Relaxed structures from a DFT study of interstitial O at the Σ7 (321)[-111] symmetric tilt grain boundary in bcc W; one O atom per 0.38 nm² of boundary, pulled along its normal at 0 K with the lateral lattice held, 60-site bicrystal 5.5 Å across at its narrowest with boundaries 13 Å apart

They can include metastable forms, forms that only their symmetry keeps from distorting, and reference structures, such as a clean host or a free molecule. Many lattices were held, and may come from another functional. Learned potentials proposed many of the starting structures, and made any amorphous part.

A periodic cell (2 O and 60 W atoms), relaxed in RPBE with the lattice held, which leaves a tensile stress of 20.2 GPa along z:
62
Lattice="5.5404 0 0 1.8468 6.9101 0 0 0 28.9915" pbc="T T T"
W 0.507 0.861 0.74
W 3.269 0.891 0.745
W 2.358 3.327 1.88
W 5.126 3.339 1.863
W 4.175 5.886 2.573
W 6.947 5.879 2.581
W 1.459 1.402 3.525
W 4.236 1.402 3.515
W 3.256 3.884 4.426
W 6.025 3.883 4.427
W 2.351 6.339 5.312
W 5.121 6.339 5.311
W 2.365 1.914 6.209
W 5.131 1.913 6.214
W 1.446 4.385 7.117
W 4.217 4.382 7.118
W 3.291 6.857 8.004
W 6.06 6.859 8.008
W 3.3 2.414 8.908
W 6.084 2.409 8.894
W 2.377 4.887 9.795
W 5.156 4.879 9.796
W 2.376 0.429 10.708
W 5.142 0.438 10.711
W 4.304 2.951 11.516
W 1.5 2.932 11.634
W 3.251 5.393 12.495
W 5.995 5.387 12.507
W 0.44 0.865 13.343
W 3.291 0.967 13.353
O 1.777 2.389 13.657
W 4.111 6.013 15.233
W 6.872 6.041 15.23
W 2.254 3.559 16.335
W 5.021 3.573 16.356
W 0.431 1.027 17.063
W 3.203 1.02 17.055
W 3.142 5.5 17.996
W 5.92 5.501 18.006
W 1.352 3.022 18.906
W 4.121 3.021 18.904
W 2.256 0.568 19.792
W 5.027 0.567 19.792
W 2.246 4.995 20.694
W 5.013 4.994 20.689
W 3.16 2.526 21.597
W 5.931 2.524 21.596
W 1.317 0.051 22.487
W 4.086 0.053 22.484
W 1.294 4.502 23.373
W 4.077 4.497 23.387
W 2.221 2.033 24.276
W 5 2.025 24.275
W 2.235 6.476 25.19
W 5.001 6.485 25.186
W 3.074 3.962 25.995
W 5.877 3.982 26.114
W 1.383 1.528 26.99
W 4.127 1.522 26.977
W 4.087 5.957 27.826
W 6.938 6.058 27.82
O 5.602 4.536 28.13

A periodic cell (2 O and 60 W atoms), relaxed in RPBE with the lattice held, which leaves a tensile stress of 24.5 GPa along z:
62
Lattice="5.5404 0 0 1.8468 6.9101 0 0 0 28.7947" pbc="T T T"
W 0.478 0.962 0.695
W 3.238 0.976 0.682
W 5.121 3.587 1.544
W 2.398 3.538 1.691
W 4.197 6.032 2.486
W 6.964 6.025 2.496
W 1.447 1.597 3.413
W 4.235 1.593 3.413
W 3.288 4.056 4.299
W 6.048 4.058 4.32
W 2.377 6.524 5.234
W 5.146 6.525 5.227
W 2.385 2.095 6.135
W 5.152 2.095 6.136
W 1.474 4.567 7.04
W 4.241 4.565 7.051
W 1.472 0.134 7.954
W 4.242 0.134 7.955
W 3.325 2.601 8.869
W 6.107 2.598 8.856
W 2.406 5.068 9.758
W 5.187 5.063 9.752
W 2.405 0.637 10.696
W 5.176 0.641 10.697
W 4.346 3.124 11.53
W 1.549 3.096 11.668
W 3.289 5.582 12.427
W 6.035 5.578 12.437
W 0.467 1.074 13.468
W 3.348 1.168 13.495
O 1.83 2.652 13.801
W 4.136 5.925 15.08
W 6.897 5.939 15.092
W 2.253 3.314 15.94
W 4.976 3.363 16.087
W 0.41 0.877 16.893
W 3.177 0.87 16.883
W 3.139 5.31 17.81
W 5.928 5.305 17.81
W 1.326 2.844 18.717
W 4.086 2.847 18.695
W 2.228 0.378 19.624
W 4.997 0.379 19.631
W 2.222 4.808 20.532
W 4.989 4.808 20.531
W 3.134 2.338 21.447
W 5.9 2.336 21.437
W 3.132 6.769 22.351
W 5.902 6.77 22.351
W 1.266 4.305 23.252
W 4.049 4.303 23.266
W 2.187 1.841 24.148
W 4.968 1.836 24.155
W 2.198 6.263 25.093
W 4.968 6.267 25.092
W 3.028 3.78 25.926
W 5.825 3.808 26.064
W 1.339 1.326 26.833
W 4.085 1.322 26.824
W 4.027 5.736 27.892
W 6.907 5.83 27.864
O 5.545 4.253 28.198

A periodic cell (60 W atoms), relaxed in r2SCAN with the lattice held, which leaves a compressive stress of 0.2 GPa along z:
60
Lattice="5.4954 0 0 1.8318 6.854 0 0 0 26.0235" pbc="T T T"
W 0.449 1.184 0.62
W 3.197 1.184 0.62
W 2.223 3.719 1.101
W 4.971 3.719 1.101
W 4.085 6.081 2.162
W 6.833 6.082 2.162
W 1.344 1.725 3.028
W 4.091 1.725 3.028
W 3.165 4.138 3.787
W 5.913 4.138 3.786
W 2.241 6.591 4.684
W 4.989 6.591 4.684
W 2.245 2.193 5.532
W 4.993 2.193 5.532
W 1.327 4.628 6.347
W 4.075 4.628 6.347
W 1.332 0.234 7.214
W 4.08 0.234 7.214
W 3.168 2.679 8.092
W 5.916 2.679 8.092
W 2.244 5.106 8.87
W 4.992 5.106 8.87
W 2.261 0.735 9.754
W 5.009 0.735 9.754
W 1.374 3.135 10.721
W 4.122 3.135 10.721
W 3.124 5.565 11.283
W 5.871 5.565 11.283
W 0.474 1.13 12.356
W 3.222 1.131 12.357
W 4.124 5.669 13.631
W 6.872 5.669 13.631
W 2.349 3.136 14.114
W 5.096 3.136 14.114
W 0.487 0.773 15.173
W 3.235 0.773 15.173
W 3.229 5.131 16.039
W 5.977 5.131 16.039
W 1.407 2.718 16.798
W 4.155 2.718 16.798
W 2.331 0.266 17.695
W 5.079 0.266 17.695
W 2.328 4.665 18.543
W 5.076 4.665 18.543
W 3.246 2.23 19.359
W 5.994 2.23 19.359
W 3.241 6.624 20.226
W 5.988 6.624 20.226
W 1.405 4.18 21.103
W 4.153 4.18 21.103
W 2.329 1.752 21.883
W 5.076 1.752 21.883
W 2.312 6.124 22.766
W 5.06 6.124 22.766
W 3.199 3.724 23.731
W 5.947 3.724 23.731
W 1.449 1.295 24.296
W 4.197 1.295 24.296
W 4.1 5.727 25.367
W 6.847 5.727 25.368

A periodic cell (60 W atoms), relaxed in r2SCAN with the lattice held, which leaves a tensile stress of 12.0 GPa along z:
60
Lattice="5.4954 0 0 1.8318 6.854 0 0 0 26.8042" pbc="T T T"
W 0.451 1.149 0.643
W 3.199 1.149 0.643
W 2.237 3.716 1.18
W 4.985 3.716 1.18
W 4.101 6.072 2.242
W 6.848 6.072 2.242
W 1.356 1.713 3.124
W 4.104 1.713 3.124
W 3.188 4.132 3.924
W 5.936 4.132 3.923
W 2.266 6.585 4.832
W 5.014 6.585 4.832
W 2.267 2.184 5.697
W 5.015 2.184 5.697
W 1.355 4.624 6.542
W 4.102 4.624 6.542
W 1.356 0.228 7.424
W 4.104 0.228 7.424
W 3.192 2.674 8.314
W 5.939 2.674 8.314
W 2.277 5.109 9.133
W 5.024 5.109 9.133
W 2.285 0.73 10.034
W 5.033 0.73 10.034
W 1.408 3.136 10.986
W 4.156 3.136 10.986
W 3.151 5.572 11.625
W 5.899 5.572 11.625
W 0.497 1.165 12.722
W 3.244 1.165 12.722
W 4.122 5.704 14.045
W 6.869 5.704 14.045
W 2.336 3.137 14.582
W 5.084 3.137 14.582
W 0.473 0.781 15.644
W 3.22 0.781 15.644
W 3.217 5.14 16.526
W 5.965 5.14 16.526
W 1.385 2.721 17.326
W 4.133 2.721 17.326
W 2.307 0.268 18.234
W 5.055 0.268 18.234
W 2.306 4.669 19.099
W 5.054 4.669 19.099
W 3.219 2.229 19.944
W 5.966 2.229 19.945
W 3.217 6.625 20.826
W 5.964 6.625 20.826
W 1.381 4.179 21.716
W 4.129 4.179 21.716
W 2.296 1.744 22.534
W 5.044 1.744 22.535
W 2.287 6.123 23.436
W 5.035 6.123 23.436
W 3.165 3.717 24.388
W 5.912 3.717 24.388
W 1.422 1.28 25.027
W 4.169 1.281 25.027
W 4.076 5.687 26.124
W 6.824 5.688 26.124

A periodic cell (60 W atoms), relaxed in r2SCAN with the lattice held, which leaves a tensile stress of 21.7 GPa along z:
60
Lattice="5.4954 0 0 1.8318 6.854 0 0 0 27.5849" pbc="T T T"
W 0.441 1.095 0.666
W 3.189 1.095 0.666
W 2.238 3.698 1.254
W 4.985 3.698 1.254
W 4.097 6.049 2.328
W 6.845 6.049 2.328
W 1.358 1.688 3.222
W 4.106 1.688 3.222
W 3.196 4.113 4.057
W 5.944 4.113 4.057
W 2.278 6.568 4.98
W 5.026 6.568 4.98
W 2.28 2.166 5.861
W 5.028 2.166 5.861
W 1.373 4.61 6.734
W 4.12 4.61 6.734
W 1.374 0.213 7.633
W 4.122 0.213 7.632
W 3.213 2.661 8.533
W 5.96 2.661 8.533
W 2.303 5.103 9.389
W 5.051 5.103 9.389
W 2.309 0.717 10.307
W 5.057 0.717 10.307
W 1.439 3.134 11.244
W 4.187 3.134 11.243
W 3.181 5.58 11.965
W 5.929 5.58 11.965
W 0.519 1.21 13.084
W 3.267 1.21 13.084
W 4.138 5.769 14.459
W 6.885 5.769 14.459
W 2.341 3.165 15.047
W 5.089 3.165 15.047
W 0.481 0.814 16.121
W 3.229 0.814 16.121
W 3.221 5.175 17.015
W 5.968 5.175 17.015
W 1.383 2.751 17.85
W 4.13 2.751 17.85
W 2.301 0.296 18.773
W 5.048 0.296 18.773
W 2.299 4.698 19.654
W 5.047 4.698 19.654
W 3.207 2.254 20.527
W 5.954 2.254 20.527
W 3.205 6.651 21.425
W 5.953 6.651 21.425
W 1.367 4.203 22.326
W 4.114 4.203 22.325
W 2.276 1.761 23.182
W 5.024 1.761 23.182
W 2.27 6.147 24.1
W 5.018 6.147 24.1
W 3.14 3.73 25.036
W 5.887 3.73 25.036
W 1.398 1.284 25.758
W 4.145 1.284 25.758
W 4.06 5.654 26.876
W 6.808 5.655 26.876

A periodic cell (60 W atoms), relaxed in RPBE with the lattice held, which leaves a tensile stress of 26.5 GPa along z:
60
Lattice="5.5404 0 0 1.8468 6.9101 0 0 0 28.5979" pbc="T T T"
W 0.422 1.049 0.689
W 3.192 1.049 0.689
W 2.249 3.7 1.368
W 5.019 3.7 1.368
W 4.114 6.082 2.433
W 6.884 6.082 2.434
W 1.361 1.677 3.348
W 4.131 1.678 3.348
W 3.209 4.129 4.225
W 5.979 4.129 4.225
W 2.291 6.605 5.169
W 5.062 6.605 5.168
W 2.296 2.169 6.075
W 5.066 2.169 6.075
W 1.382 4.637 6.981
W 4.152 4.637 6.981
W 1.384 0.207 7.904
W 4.154 0.207 7.904
W 3.244 2.677 8.825
W 6.014 2.677 8.825
W 2.321 5.144 9.715
W 5.091 5.144 9.715
W 2.325 0.715 10.663
W 5.096 0.714 10.663
W 1.453 3.164 11.586
W 4.223 3.165 11.587
W 3.211 5.642 12.393
W 5.981 5.642 12.393
W 0.525 1.25 13.558
W 3.296 1.25 13.558
W 4.185 5.858 14.988
W 6.956 5.858 14.988
W 2.359 3.207 15.667
W 5.129 3.208 15.667
W 0.493 0.825 16.733
W 3.263 0.825 16.732
W 3.247 5.23 17.647
W 6.017 5.23 17.647
W 1.398 2.779 18.524
W 4.169 2.779 18.524
W 2.317 0.302 19.467
W 5.087 0.302 19.467
W 2.313 4.739 20.374
W 5.083 4.739 20.374
W 3.227 2.27 21.279
W 5.997 2.27 21.279
W 3.225 6.7 22.203
W 5.995 6.7 22.203
W 1.366 4.231 23.124
W 4.136 4.231 23.124
W 2.287 1.764 24.014
W 5.057 1.764 24.014
W 2.283 6.193 24.962
W 5.053 6.193 24.962
W 3.155 3.743 25.885
W 5.926 3.743 25.886
W 1.397 1.265 26.692
W 4.167 1.265 26.692
W 4.081 5.658 27.857
W 6.852 5.657 27.857
